Relaxed point defects in AgIn2AsSe2 (I-4m2)

Each is one defect in a periodic cell, named by the atoms that it adds and removes. Nearby atoms may have rearranged, and its site needn't be the most stable one. Unless it was free, the lattice is the bulk crystal's, which may come from another functional.

One interstitial As atom (Ag9As10In18Se18, charge +2, atomic moments summing to 0.6 μB), loosely relaxed in r2SCAN+rVV10:
55
Lattice="12.7423 0 0 0 12.7423 0 6.3712 6.3712 9.246" pbc="T T T"
Ag 4.139 4.21 0.035
Ag 12.62 8.501 0.147
Ag 8.431 3.842 0.241
Ag 8.457 12.374 0.337
As 8.594 9.565 0.841
Se 2.163 8.564 1.517
Se 10.656 4.19 1.575
Se 2.07 4.254 1.565
Se 6.299 4.252 1.598
Se 6.454 8.616 1.634
Se 10.708 12.7 1.627
Se 2.108 12.759 1.587
Se 6.263 12.775 1.619
Se 10.611 8.529 1.826
In 2.163 6.401 3.026
In 14.871 2.14 3.105
In 6.485 6.331 3.13
In 14.884 10.647 3.112
In 10.628 14.826 3.14
In 10.564 6.208 3.189
In 6.393 14.881 3.162
In 6.34 10.757 3.277
In 10.678 10.742 3.362
As 4.306 6.518 4.526
As 12.76 6.477 4.526
As 8.506 6.378 4.744
As 4.206 10.625 4.723
As 12.844 10.596 4.744
As 12.762 14.811 4.656
As 4.241 14.864 4.653
As 8.519 14.874 4.678
As 8.488 10.685 4.757
In 12.588 4.312 5.942
In 4.374 4.357 5.971
In 8.507 8.533 6.235
In 12.749 12.713 6.244
In 17.017 12.754 6.223
In 8.479 16.965 6.24
In 12.785 8.458 6.255
In 16.987 8.5 6.252
In 8.498 12.808 6.285
Se 14.831 17.401 7.317
Se 10.646 8.514 7.738
Ag 14.858 14.916 7.721
Se 6.319 16.948 7.707
Se 10.659 17.044 7.693
Se 14.895 8.281 7.807
Se 6.385 8.455 7.753
Se 14.892 12.448 7.794
Se 6.361 12.81 7.799
Se 10.652 12.758 7.791
Ag 19.065 10.587 9.199
Ag 10.638 14.908 9.223
Ag 6.37 19.021 9.245
Ag 10.507 19.11 9.244

One interstitial As atom (Ag9As10In18Se18, charge -2, atomic moments summing to 0.6 μB), loosely relaxed in r2SCAN+rVV10:
55
Lattice="12.7423 0 0 0 12.7423 0 6.3712 6.3712 9.246" pbc="T T T"
Ag 12.713 0.09 0.11
Ag 4.149 4.172 0.136
Ag 8.429 4.237 0.101
Ag 3.735 8.423 0.098
Ag 8.354 12.686 0.095
Ag 8.292 8.57 0.243
Se 10.908 9.35 0.167
Ag 12.557 4.321 0.289
Se 6.024 8.532 1.647
Se 10.58 12.59 1.55
Se 6.313 4.314 1.695
In 11.988 6.785 1.718
Se 2.162 12.749 1.682
Se 6.241 12.8 1.658
Se 2.108 4.248 1.765
Se 10.44 4.215 1.797
Se 1.887 8.38 1.932
As 9.598 7.678 2.362
In 10.539 10.191 2.843
In 10.663 14.71 2.979
In 6.295 10.655 3.195
In 6.349 14.913 3.221
In 6.34 6.431 3.29
In 14.777 10.66 3.272
In 14.888 14.84 3.278
In 14.914 6.196 3.582
As 12.494 6.326 4.533
As 8.697 6.577 4.453
As 12.557 10.538 4.627
As 8.51 10.655 4.58
As 8.574 14.845 4.589
As 12.685 14.791 4.668
As 4.187 10.591 4.77
As 4.274 14.924 4.846
As 4.338 6.215 5.001
In 8.805 4.355 5.865
In 12.668 4.27 6.087
In 12.702 8.373 6.146
In 8.532 12.74 6.13
In 8.432 8.548 6.171
In 12.67 12.663 6.187
In 16.954 8.463 6.327
In 16.923 12.737 6.27
In 17.09 16.812 6.737
Se 6.835 17.339 7.526
Se 10.573 8.516 7.736
Se 6.422 12.688 7.698
Se 10.627 16.881 7.723
Se 14.642 17.001 7.726
Se 14.775 8.505 7.785
Se 6.381 8.65 7.833
Se 10.57 12.713 7.782
Se 14.767 12.788 7.783
Ag 7.112 15.033 8.743
Ag 10.513 19.035 9.176

One interstitial Ag atom (Ag10As9In18Se18, charge +1), relaxed in r2SCAN+rVV10:
55
Lattice="12.7423 0 0 0 12.7423 0 6.3712 6.3712 9.246" pbc="T T T"
Ag 8.368 8.42 0.012
Ag 4.211 4.14 0.082
Ag 12.688 4.128 0.115
Ag 4.199 12.722 0.075
Ag 12.68 12.741 0.079
Se 6.141 8.499 1.528
Se 10.828 8.503 1.505
Se 6.396 4.248 1.57
Se 2.129 4.265 1.592
Se 10.575 4.256 1.578
Se 2.13 8.517 1.566
Se 2.115 12.775 1.589
Se 6.388 12.765 1.567
Se 10.581 12.767 1.576
Ag 8.501 8.549 2.776
In 6.334 6.33 3.125
In 10.74 6.341 3.124
In 2.173 6.391 3.105
In 2.175 10.638 3.098
In 6.344 10.676 3.122
In 10.743 10.67 3.117
In 2.167 14.885 3.136
In 6.404 14.872 3.116
In 10.66 14.878 3.117
As 8.541 6.402 4.625
As 8.55 10.633 4.636
As 8.533 14.879 4.638
As 12.777 14.887 4.644
As 4.26 6.382 4.681
As 12.825 6.393 4.67
As 4.265 10.631 4.671
As 12.828 10.632 4.665
As 4.297 14.88 4.654
In 8.523 4.249 6.162
In 12.787 4.255 6.175
In 4.301 8.506 6.196
In 8.549 8.511 6.225
In 12.801 8.511 6.197
In 4.29 12.761 6.177
In 8.534 12.781 6.189
In 12.793 12.769 6.166
In 4.272 16.989 6.189
Se 6.421 8.49 7.727
Se 10.687 8.478 7.727
Se 14.927 8.472 7.727
Se 6.42 12.625 7.707
Se 10.671 12.633 7.695
Se 14.913 12.727 7.707
Se 14.9 16.946 7.727
Se 6.418 17.07 7.706
Se 10.651 17.068 7.691
Ag 6.509 14.819 9.029
Ag 10.31 14.823 8.967
Ag 14.809 10.572 9.227
Ag 14.81 19.042 9.232

One interstitial In atom (Ag9As9In19Se18, charge +3), relaxed in r2SCAN+rVV10:
55
Lattice="12.7423 0 0 0 12.7423 0 6.3712 6.3712 9.246" pbc="T T T"
Ag 4.154 0.041 0.007
Ag 4.125 4.192 0.01
Ag 8.542 12.543 0.129
Ag 8.456 3.951 0.235
In 8.639 10.03 1.119
Se 6.287 4.315 1.534
Se 10.693 4.305 1.528
Se 2.219 8.516 1.524
Se 6.353 8.67 1.512
Se 6.337 12.799 1.549
Se 2.086 4.265 1.563
Se 10.825 8.691 1.57
Se 10.752 12.724 1.59
Se 2.126 12.755 1.589
In 2.135 2.154 3.088
In 6.407 2.21 3.089
In 10.644 2.191 3.077
In 2.167 6.38 3.064
In 6.429 6.402 3.071
In 10.62 6.402 3.066
In 2.211 10.616 3.068
In 10.908 10.738 3.342
In 6.247 10.798 3.257
As 8.566 10.697 4.538
As 4.292 6.435 4.585
As 8.528 6.472 4.588
As 12.768 6.46 4.557
As 12.767 14.841 4.625
As 4.265 14.851 4.601
As 8.532 14.938 4.598
As 4.201 10.607 4.773
As 12.982 10.571 4.786
In 4.419 4.264 6.031
In 12.602 4.304 5.997
In 8.526 4.328 6.107
In 8.549 8.59 6.113
In 8.535 12.816 6.125
In 12.783 12.737 6.192
In 4.288 12.798 6.206
In 12.802 8.417 6.286
In 17.053 8.437 6.26
Se 14.876 17.021 7.512
Se 6.478 8.487 7.692
Se 10.631 8.524 7.695
Se 14.925 12.422 7.736
Se 6.438 12.725 7.679
Se 10.648 12.693 7.684
Se 6.43 17.017 7.666
Se 10.626 17.089 7.677
Se 14.939 8.32 7.847
Ag 14.102 14.68 8.349
Ag 10.542 14.867 9.044
Ag 6.361 10.563 9.198
Ag 6.5 14.834 9.151
Ag 6.421 19.084 9.217

One interstitial In atom (Ag9As9In19Se18, charge +2, atomic moments summing to 0.7 μB), loosely relaxed in r2SCAN+rVV10:
55
Lattice="12.7423 0 0 0 12.7423 0 6.3712 6.3712 9.246" pbc="T T T"
Ag 8.525 12.704 0.082
Ag 8.454 4.054 0.192
In 8.699 10.125 1.081
Se 2.085 4.259 1.546
Se 6.296 4.276 1.546
Se 10.68 4.265 1.543
Se 2.289 8.523 1.469
Se 2.122 12.749 1.543
Se 6.33 12.793 1.549
Se 6.357 8.59 1.631
Se 10.839 8.61 1.641
Se 10.729 12.715 1.623
In 2.188 6.402 3.022
In 2.239 10.613 3.032
In 2.133 2.134 3.065
In 6.395 2.169 3.1
In 10.641 2.156 3.097
In 6.424 6.341 3.113
In 10.627 6.366 3.081
In 6.324 10.78 3.246
In 10.876 10.692 3.351
As 12.791 6.451 4.527
As 4.279 6.419 4.594
As 8.536 6.415 4.617
As 8.575 10.666 4.623
As 4.251 14.842 4.595
As 12.771 14.817 4.613
As 8.522 14.893 4.611
As 4.237 10.637 4.733
As 12.998 10.58 4.745
In 12.626 4.296 5.949
In 4.334 4.247 6.04
In 8.493 4.274 6.127
In 12.82 8.427 6.234
In 4.319 8.467 6.207
In 8.545 8.532 6.15
In 12.816 12.72 6.192
In 8.532 12.789 6.166
In 17.009 12.799 6.211
Se 14.824 17.091 7.481
Se 10.641 17.061 7.638
Se 6.451 8.477 7.701
Se 10.666 8.508 7.685
Se 10.675 12.701 7.687
Se 6.416 12.759 7.698
Se 6.376 16.994 7.657
Se 14.953 8.437 7.776
Se 14.922 12.597 7.79
Ag 13.865 14.804 8.434
Ag 10.749 14.873 9.075
Ag 10.545 6.374 9.226
Ag 6.342 10.585 9.182
Ag 10.505 10.562 9.244
Ag 6.479 14.855 9.212
Ag 6.361 19.058 9.216

Se in place of one Ag atom (Ag8As9In18Se19, charge +1), loosely relaxed in r2SCAN+rVV10:
54
Lattice="12.7423 0 0 0 12.7423 0 6.3712 6.3712 9.246" pbc="T T T"
Ag 8.422 4.201 0.006
Ag 4.13 8.413 0.008
Ag 8.477 8.395 0.029
Ag 4.195 12.649 0.066
Se 12.952 0.707 0.633
Se 2.072 4.209 1.522
Se 6.322 4.238 1.51
Se 10.594 4.302 1.529
Se 2.002 8.437 1.483
Se 6.342 8.472 1.49
Se 10.69 8.488 1.475
Se 6.459 12.732 1.501
Se 10.721 12.837 1.513
Se 2.277 12.688 1.859
In 6.383 2.122 3.045
In 14.829 6.331 3.043
In 6.364 6.361 3.048
In 6.412 10.578 3.022
In 10.637 2.257 3.134
In 10.63 6.405 3.085
In 10.694 10.529 3.069
In 14.866 2.238 3.224
In 14.888 10.373 3.191
As 4.222 6.314 4.544
As 8.49 6.35 4.575
As 12.742 6.354 4.629
As 4.321 10.574 4.602
As 8.537 10.619 4.556
As 4.304 14.846 4.624
As 8.491 14.866 4.598
As 12.753 10.599 4.665
As 12.726 14.879 4.683
In 4.195 8.406 6.074
In 8.497 8.464 6.094
In 4.263 12.709 6.13
In 8.531 12.73 6.109
In 4.306 16.964 6.13
In 8.448 4.239 6.153
In 12.7 8.452 6.183
In 12.758 12.733 6.183
In 12.723 17.008 6.211
Se 6.313 8.633 7.612
Se 6.41 12.801 7.641
Se 10.57 8.422 7.705
Se 14.865 8.507 7.672
Se 10.622 12.704 7.687
Se 14.904 12.71 7.678
Se 14.91 16.899 7.661
Se 10.577 16.961 7.709
Se 6.358 17.255 7.669
Ag 6.266 15.025 8.968
Ag 14.844 6.291 9.102
Ag 10.525 10.537 9.214
Ag 19.024 10.712 9.212

As in place of one Ag atom (Ag8As10In18Se18, charge +2), relaxed in r2SCAN+rVV10:
54
Lattice="12.7423 0 0 0 12.7423 0 6.3712 6.3712 9.246" pbc="T T T"
Ag 8.401 4.216 0.02
Ag 4.231 12.696 0.026
Ag 12.709 8.427 0.107
Se 10.734 12.738 1.371
Se 2.093 4.2 1.533
Se 6.324 4.271 1.547
Se 10.6 4.282 1.504
Se 10.554 8.467 1.518
Se 6.426 12.788 1.538
Se 2.161 8.459 1.551
Se 6.33 8.505 1.551
Se 2.209 12.666 1.682
In 6.393 10.633 3.042
In 6.39 2.161 3.082
In 10.668 2.21 3.069
In 14.849 6.319 3.067
In 6.366 6.38 3.075
In 10.626 6.361 3.097
In 10.687 10.539 3.065
In 14.899 10.484 3.182
In 14.917 14.913 3.171
As 4.238 6.385 4.597
As 8.484 6.391 4.612
As 12.746 6.372 4.619
As 12.751 10.602 4.64
As 4.308 10.684 4.62
As 8.531 10.693 4.553
As 8.521 14.896 4.617
As 12.758 14.854 4.624
As 4.318 14.907 4.683
In 12.734 4.251 6.141
In 8.539 8.549 6.066
In 16.85 8.531 6.055
In 8.578 4.299 6.166
In 16.912 4.321 6.171
In 12.688 8.473 6.175
In 12.747 12.732 6.156
In 8.528 12.767 6.153
In 17.002 12.772 6.196
Se 6.292 8.577 7.556
Se 10.567 8.471 7.706
Se 14.829 8.528 7.69
Se 10.638 12.703 7.686
Se 14.871 12.706 7.682
Se 6.415 12.799 7.7
Se 14.841 16.925 7.717
Se 10.652 16.978 7.73
Se 6.366 17.111 7.871
Ag 14.801 6.332 9.134
As 6.504 6.506 9.243
Ag 10.553 10.564 9.239
Ag 19.063 10.603 9.208
Ag 10.581 14.78 9.209
Ag 14.75 14.751 9.242

As in place of one Ag atom (Ag8As10In18Se18, charge +1, atomic moments summing to 0.5 μB), relaxed in r2SCAN+rVV10:
54
Lattice="12.7423 0 0 0 12.7423 0 6.3712 6.3712 9.246" pbc="T T T"
Ag 4.143 4.154 0.024
Ag 4.206 12.655 0.011
Ag 12.684 8.493 0.116
Ag 8.619 12.667 0.199
Se 10.58 4.24 1.515
Se 6.32 4.266 1.546
Se 10.537 8.525 1.542
Se 6.394 12.788 1.54
Se 10.907 12.751 1.455
Se 2.05 4.178 1.555
Se 2.131 8.484 1.587
Se 6.326 8.538 1.552
Se 2.245 12.662 1.733
In 10.654 2.105 3.045
In 10.623 6.366 3.044
In 10.641 10.667 3.044
In 6.378 2.153 3.095
In 14.823 6.316 3.067
In 6.352 6.397 3.057
In 6.354 10.656 3.079
In 14.83 10.519 3.227
In 14.883 14.872 3.195
As 4.222 6.387 4.581
As 8.492 6.381 4.568
As 12.716 6.368 4.614
As 8.508 10.708 4.562
As 8.524 14.865 4.598
As 12.687 10.592 4.683
As 4.255 10.69 4.655
As 4.298 14.912 4.695
As 12.731 14.857 4.658
In 8.561 8.544 6.009
In 8.59 4.269 6.095
In 16.787 8.524 6.057
In 12.748 4.255 6.154
In 16.917 4.326 6.172
In 12.672 8.458 6.192
In 12.736 12.731 6.185
In 8.505 12.767 6.174
In 16.983 12.787 6.226
Se 6.304 8.612 7.444
Se 10.542 8.448 7.709
Se 14.801 8.406 7.722
Se 10.615 12.687 7.719
Se 14.855 12.715 7.732
Se 6.396 12.819 7.737
Se 10.639 16.952 7.704
Se 14.85 17.041 7.741
Se 6.431 17.087 7.733
As 7.018 6.558 8.794
Ag 14.763 10.512 9.23
Ag 19.028 10.573 9.191
Ag 10.548 14.777 9.234
Ag 14.748 14.837 9.209

Ag in place of one Se atom (Ag10As9In18Se17, charge +1), relaxed in r2SCAN+rVV10:
54
Lattice="12.7423 0 0 0 12.7423 0 6.3712 6.3712 9.246" pbc="T T T"
Ag 4.17 0.031 0.034
Ag 8.416 0.072 0.073
Ag 4.175 4.134 0.076
Ag 8.389 4.101 0.128
Ag 12.664 8.419 0.133
Ag 6.404 8.523 1.193
Se 2.071 4.266 1.567
Se 6.315 4.279 1.618
Se 10.618 4.252 1.558
Se 2.169 8.51 1.575
Se 10.521 8.506 1.604
Se 2.084 12.769 1.563
Se 6.328 12.761 1.578
Se 10.617 12.771 1.554
In 2.142 2.141 3.097
In 10.625 6.344 3.12
In 2.16 6.365 3.119
In 6.399 6.477 3.063
In 6.377 10.57 3.052
In 2.147 10.653 3.103
In 10.611 10.665 3.106
In 10.655 14.877 3.102
In 6.4 14.865 3.158
As 4.294 6.396 4.627
As 8.503 6.389 4.639
As 12.766 6.392 4.622
As 4.279 10.617 4.615
As 8.486 10.621 4.62
As 12.753 10.613 4.603
As 12.773 14.87 4.646
As 4.251 14.878 4.65
As 8.546 14.876 4.653
In 12.769 4.26 6.139
In 12.762 12.729 6.138
In 4.294 4.261 6.167
In 4.276 8.507 6.163
In 8.514 8.509 6.169
In 12.76 8.507 6.153
In 4.28 12.737 6.158
In 8.486 12.742 6.168
In 8.482 16.997 6.18
Se 6.397 8.487 7.704
Se 10.647 8.503 7.687
Se 14.891 8.512 7.68
Se 10.653 12.644 7.706
Se 14.871 12.582 7.697
Se 6.385 12.772 7.724
Se 6.39 16.935 7.742
Se 10.658 17.051 7.721
Se 14.885 17.107 7.715
Ag 15.18 14.825 8.883
Ag 10.351 14.832 8.99
Ag 19.046 10.584 9.218
Ag 19.055 19.059 9.224

Ag in place of one Se atom (Ag10As9In18Se17, charge -1), loosely relaxed in r2SCAN+rVV10:
54
Lattice="12.7423 0 0 0 12.7423 0 6.3712 6.3712 9.246" pbc="T T T"
Ag 4.143 0.071 0.056
Ag 8.424 0.192 0.09
Ag 4.16 4.135 0.083
Ag 8.46 4.151 0.137
Ag 12.674 8.406 0.097
Ag 6.764 8.132 0.757
Se 6.321 12.727 1.53
Se 6.316 3.964 1.586
Se 10.679 4.247 1.584
Se 2.049 4.259 1.601
Se 2.123 8.572 1.646
Se 2.042 12.776 1.592
Se 10.613 12.778 1.612
Se 10.666 8.571 1.761
In 6.253 10.215 2.58
In 6.417 6.334 2.696
In 2.175 6.382 3.136
In 2.168 14.881 3.145
In 10.589 6.326 3.177
In 14.931 10.701 3.223
In 6.345 14.678 3.205
In 10.618 14.884 3.16
In 10.556 10.743 3.289
As 4.406 6.418 4.481
As 8.283 10.623 4.53
As 8.395 6.331 4.563
As 12.766 6.427 4.643
As 4.42 10.731 4.562
As 12.762 10.718 4.724
As 4.228 14.781 4.746
As 8.508 14.815 4.701
As 12.768 14.873 4.69
In 4.357 4.304 6.021
In 8.473 8.51 6.045
In 4.292 8.561 6.015
In 12.786 4.288 6.148
In 8.52 4.244 6.158
In 12.749 8.55 6.189
In 8.427 12.643 6.194
In 12.686 12.804 6.318
In 16.77 12.637 6.384
Se 6.375 8.401 7.638
Se 10.571 8.509 7.635
Se 14.945 8.593 7.625
Se 14.974 17.289 7.609
Se 6.396 16.928 7.693
Se 10.676 17.058 7.733
Se 6.329 12.74 7.762
Se 10.548 12.716 7.808
Se 14.611 12.899 8.119
Ag 15.597 15.205 8.92
Ag 6.333 10.494 9.15
Ag 10.435 14.919 9.196
Ag 19.011 19.008 9.235

Ag in place of one Se atom (Ag10As9In18Se17, charge -3), loosely relaxed in r2SCAN+rVV10:
54
Lattice="12.7423 0 0 0 12.7423 0 6.3712 6.3712 9.246" pbc="T T T"
Ag 8.413 0.211 0.038
Ag 12.658 12.654 0.006
Ag 4.164 0.182 0.09
Ag 4.27 4.153 0.203
Ag 8.56 9.166 0.448
Ag 6.235 7.836 0.481
Se 6.34 12.712 1.534
Se 6.46 4.024 1.642
Se 2.093 4.24 1.642
Se 10.614 4.306 1.569
Se 2.062 12.771 1.638
Se 10.619 12.791 1.617
Se 2.049 8.53 1.735
Se 10.799 8.616 1.657
In 6.617 9.998 2.255
In 6.094 6.457 2.737
In 10.577 2.185 3.133
In 10.529 6.429 3.141
In 14.875 6.34 3.228
In 2.456 10.683 3.244
In 6.283 14.688 3.185
In 14.943 14.871 3.228
In 10.733 10.716 3.288
As 4.827 10.523 4.309
As 8.295 6.415 4.49
As 8.417 10.63 4.477
As 4.286 6.224 4.666
As 12.683 6.443 4.677
As 12.96 10.775 4.725
As 8.478 14.813 4.689
As 12.724 14.92 4.678
As 4.231 14.555 4.821
In 4.384 8.517 5.937
In 8.536 8.538 6.035
In 8.457 4.308 6.052
In 4.265 16.807 6.121
In 12.741 4.302 6.208
In 12.842 8.599 6.19
In 8.51 12.626 6.186
In 12.797 12.864 6.339
In 16.728 12.184 6.439
Se 6.438 8.412 7.64
Se 10.643 8.597 7.636
Se 15.047 8.648 7.619
Se 6.43 12.635 7.718
Se 6.404 16.945 7.693
Se 10.553 17.152 7.705
Se 14.915 17.234 7.651
Se 10.632 12.728 7.822
Se 14.624 13.236 8.145
Ag 10.03 14.979 9
Ag 14.802 10.781 9.148
Ag 19.08 10.464 9.244
Ag 6.423 14.729 9.178

Ag in place of one Se atom (Ag10As9In18Se17, charge -2, atomic moments summing to 0.6 μB), relaxed in r2SCAN+rVV10:
54
Lattice="12.7423 0 0 0 12.7423 0 6.3712 6.3712 9.246" pbc="T T T"
Ag 8.419 0.205 0.031
Ag 0.012 8.369 0.003
Ag 12.654 12.647 0
Ag 4.163 0.156 0.081
Ag 4.268 4.139 0.195
Ag 6.207 7.782 0.537
Ag 8.51 9.135 0.463
Se 6.342 12.69 1.524
Se 6.478 3.975 1.6
Se 2.093 4.228 1.618
Se 10.619 4.303 1.565
Se 2.058 12.766 1.616
Se 10.614 12.79 1.608
Se 2.082 8.54 1.71
Se 10.738 8.621 1.681
In 6.531 10.038 2.344
In 6.277 6.335 2.779
In 10.581 2.181 3.123
In 10.577 6.408 3.144
In 14.907 6.335 3.181
In 2.383 10.693 3.238
In 6.321 14.657 3.182
In 14.915 14.86 3.198
In 10.692 10.737 3.296
As 4.716 10.598 4.395
As 8.37 6.412 4.531
As 8.385 10.643 4.498
As 4.337 6.269 4.605
As 12.736 6.44 4.66
As 12.914 10.761 4.726
As 8.489 14.817 4.692
As 12.72 14.907 4.674
As 4.234 14.646 4.774
In 4.38 8.525 5.958
In 8.442 4.292 6.075
In 8.541 8.562 6.059
In 4.254 16.875 6.122
In 12.73 4.298 6.181
In 12.839 8.586 6.186
In 8.497 12.643 6.198
In 12.788 12.851 6.33
In 16.798 12.386 6.386
Se 6.437 8.406 7.641
Se 10.652 8.579 7.643
Se 15.042 8.632 7.616
Se 6.409 12.664 7.746
Se 6.381 16.932 7.698
Se 10.558 17.156 7.692
Se 14.883 17.193 7.674
Se 10.637 12.715 7.836
Se 14.689 13.187 8.088
Ag 10.052 14.979 8.964
Ag 14.83 10.769 9.131
Ag 19.075 10.457 9.232

Ag in place of one As atom (Ag10As8In18Se18, charge +2), relaxed in r2SCAN+rVV10:
54
Lattice="12.7423 0 0 0 12.7423 0 6.3712 6.3712 9.246" pbc="T T T"
Ag 8.597 4.275 0.008
Ag 8.4 8.419 0.048
Ag 4.219 0.161 0.223
Ag 12.733 8.387 0.19
Ag 4.126 3.974 0.275
Se 6.446 4.242 1.516
Se 1.888 4.263 1.53
Se 2.251 8.487 1.473
Se 6.251 8.511 1.469
Se 1.927 12.695 1.454
Se 6.484 12.782 1.531
Se 10.565 8.532 1.57
Se 10.656 4.232 1.665
Se 10.617 12.838 1.68
In 2.689 2.093 2.627
In 6.401 6.405 3.018
In 2.187 10.584 3.035
In 6.416 10.604 3.024
In 6.495 2.138 3.089
In 2.204 6.4 3.059
In 10.64 6.42 3.118
In 10.656 10.637 3.121
In 10.693 14.903 3.259
As 4.305 6.391 4.583
As 8.492 6.417 4.595
As 12.809 6.426 4.585
As 4.3 10.639 4.557
As 8.504 10.628 4.595
As 12.819 10.609 4.586
As 4.325 14.885 4.616
As 8.518 14.899 4.789
Ag 11.148 14.885 6.023
In 4.225 4.307 6.13
In 12.768 4.339 6.144
In 4.281 8.524 6.099
In 8.513 8.523 6.133
In 4.243 12.713 6.118
In 12.789 12.727 6.112
In 8.386 4.379 6.206
In 12.821 8.516 6.205
In 8.41 12.666 6.209
Se 6.39 8.443 7.653
Se 10.655 8.497 7.675
Se 14.96 8.527 7.709
Se 10.614 12.506 7.705
Se 6.301 12.787 7.731
Se 14.884 12.759 7.675
Se 6.292 16.868 7.73
Se 14.866 16.938 7.678
Se 10.585 17.17 7.719
Ag 10.569 14.802 8.884
Ag 18.849 10.555 9.072
Ag 18.809 19.017 9.108
Ag 14.93 6.322 9.176

Ag in place of one As atom (Ag10As8In18Se18, charge -2), loosely relaxed in r2SCAN+rVV10:
54
Lattice="12.7423 0 0 0 12.7423 0 6.3712 6.3712 9.246" pbc="T T T"
Ag 8.537 4.278 0.021
Ag 12.582 4.271 0.04
Ag 4.05 12.637 0.111
Ag 12.71 12.669 0.113
Ag 4.227 3.943 0.173
Se 2.08 4.423 1.496
Se 10.651 8.432 1.526
Se 6.312 8.524 1.47
Se 2.219 8.636 1.505
Se 10.523 12.659 1.532
Se 6.427 4.253 1.574
Se 6.303 12.768 1.577
Se 10.588 4.131 1.697
Se 2.071 12.952 1.707
In 10.709 6.322 3.098
In 6.362 6.422 3.059
In 14.842 6.513 3.054
In 6.372 10.608 3.071
In 10.619 10.561 3.055
In 2.124 10.743 3.065
In 11.389 14.6 3.189
In 6.374 14.873 3.183
In 14.293 2.466 3.285
As 8.726 14.835 4.469
As 4.097 14.924 4.5
As 4.253 6.382 4.606
As 8.513 6.403 4.559
As 4.252 10.642 4.62
As 8.497 10.6 4.617
As 12.74 10.615 4.614
As 12.799 6.287 4.668
In 13.315 16.542 5.795
In 8.543 4.228 6.049
In 12.761 8.444 6.125
In 4.282 8.496 6.144
In 4.219 12.841 6.067
In 8.448 12.784 6.11
In 12.604 12.767 6.123
Ag 11.074 14.938 6.077
In 4.354 16.95 6.148
In 8.481 8.474 6.16
Se 10.747 17.183 7.507
Se 14.815 12.736 7.611
Se 6.315 12.769 7.648
Se 10.634 8.404 7.678
Se 6.38 8.502 7.734
Se 14.891 8.553 7.681
Se 6.486 17.034 7.661
Se 10.478 12.534 7.825
Se 15.068 17.038 7.775
Ag 10.545 14.934 8.933
Ag 14.712 6.41 9.232
Ag 14.838 14.816 9.213
Ag 6.411 14.863 9.231

Ag in place of one As atom (Ag10As8In18Se18, charge -4), loosely relaxed in r2SCAN+rVV10:
54
Lattice="12.7423 0 0 0 12.7423 0 6.3712 6.3712 9.246" pbc="T T T"
Ag 4.086 4.084 0.035
Ag 8.375 12.687 0.015
Ag 8.42 4.026 0.101
Ag 12.642 4.241 0.102
Ag 4.096 12.657 0.093
Ag 12.641 12.666 0.137
Se 6.348 8.517 1.457
Se 2.217 8.567 1.522
Se 10.644 8.552 1.531
Se 2.08 4.291 1.604
Se 6.291 4.267 1.563
Se 2.076 12.837 1.644
Se 6.306 12.786 1.584
Se 10.505 12.794 1.613
Se 10.553 4.26 1.658
In 6.342 6.419 3.058
In 10.683 6.421 3.082
In 14.793 6.433 3.06
In 6.338 10.611 3.055
In 10.674 10.665 3.094
In 14.77 10.67 3.092
In 6.362 14.904 3.217
In 11.307 14.858 3.283
In 14.256 14.923 3.419
As 4.119 14.875 4.524
As 8.675 14.868 4.477
As 4.227 6.379 4.608
As 8.49 6.402 4.572
As 8.482 10.61 4.578
As 4.229 10.66 4.612
As 12.743 6.338 4.674
As 12.722 10.764 4.717
In 13.316 13.251 5.745
In 13.156 16.54 5.697
In 8.537 4.219 6.091
In 4.257 8.516 6.127
In 8.464 8.5 6.145
In 12.71 8.533 6.054
In 4.321 12.832 6.149
In 8.534 12.779 6.094
Ag 11.071 14.803 6.139
In 4.297 16.928 6.132
Se 14.854 8.446 7.636
Se 10.668 12.531 7.588
Se 10.674 17.118 7.598
Se 10.604 8.418 7.668
Se 6.356 8.505 7.725
Se 6.445 12.737 7.678
Se 6.431 17.049 7.66
Se 14.981 16.999 7.717
Se 15.048 12.582 7.765
Ag 10.535 14.779 8.973
Ag 14.869 14.77 9.15
Ag 6.394 14.862 9.222

Ag in place of one As atom (Ag10As8In18Se18, charge -1, atomic moments summing to 0.6 μB), loosely relaxed in r2SCAN+rVV10:
54
Lattice="12.7423 0 0 0 12.7423 0 6.3712 6.3712 9.246" pbc="T T T"
Ag 8.563 4.234 0.002
Ag 12.627 4.288 0.003
Ag 8.42 12.726 0.029
Ag 4.145 12.705 0.122
Ag 12.686 12.669 0.078
Ag 4.281 3.95 0.166
Se 2.112 4.383 1.463
Se 6.326 8.525 1.474
Se 2.198 8.607 1.478
Se 6.465 4.253 1.57
Se 10.647 8.475 1.55
Se 10.582 12.736 1.613
Se 6.358 12.766 1.587
Se 2.081 12.877 1.637
Se 10.627 4.178 1.666
In 2.155 6.475 3.005
In 2.128 10.7 3.048
In 6.385 6.422 3.055
In 10.688 6.355 3.104
In 6.368 10.6 3.078
In 10.627 10.593 3.094
In 14.273 2.36 3.171
In 11.308 14.758 3.217
In 6.326 14.881 3.163
As 4.031 14.925 4.49
As 8.692 14.862 4.494
As 12.83 6.295 4.607
As 4.27 6.392 4.589
As 8.516 6.405 4.58
As 4.244 10.638 4.613
As 8.491 10.601 4.621
As 12.763 10.592 4.628
In 13.092 16.655 5.893
In 4.313 4.222 6.109
In 8.512 4.241 6.08
In 12.79 8.413 6.147
In 4.287 8.5 6.14
In 4.198 12.835 6.054
In 8.427 12.777 6.098
Ag 11.06 14.849 6.096
In 8.481 8.483 6.166
In 12.654 12.694 6.198
Se 6.298 12.79 7.628
Se 10.714 17.178 7.556
Se 10.652 8.419 7.668
Se 6.38 8.502 7.732
Se 14.913 8.499 7.697
Se 14.845 12.736 7.665
Se 6.427 17.023 7.653
Se 15 17.025 7.719
Se 10.477 12.548 7.813
Ag 10.572 14.926 8.966
Ag 14.852 14.842 9.228
Ag 6.372 14.857 9.229
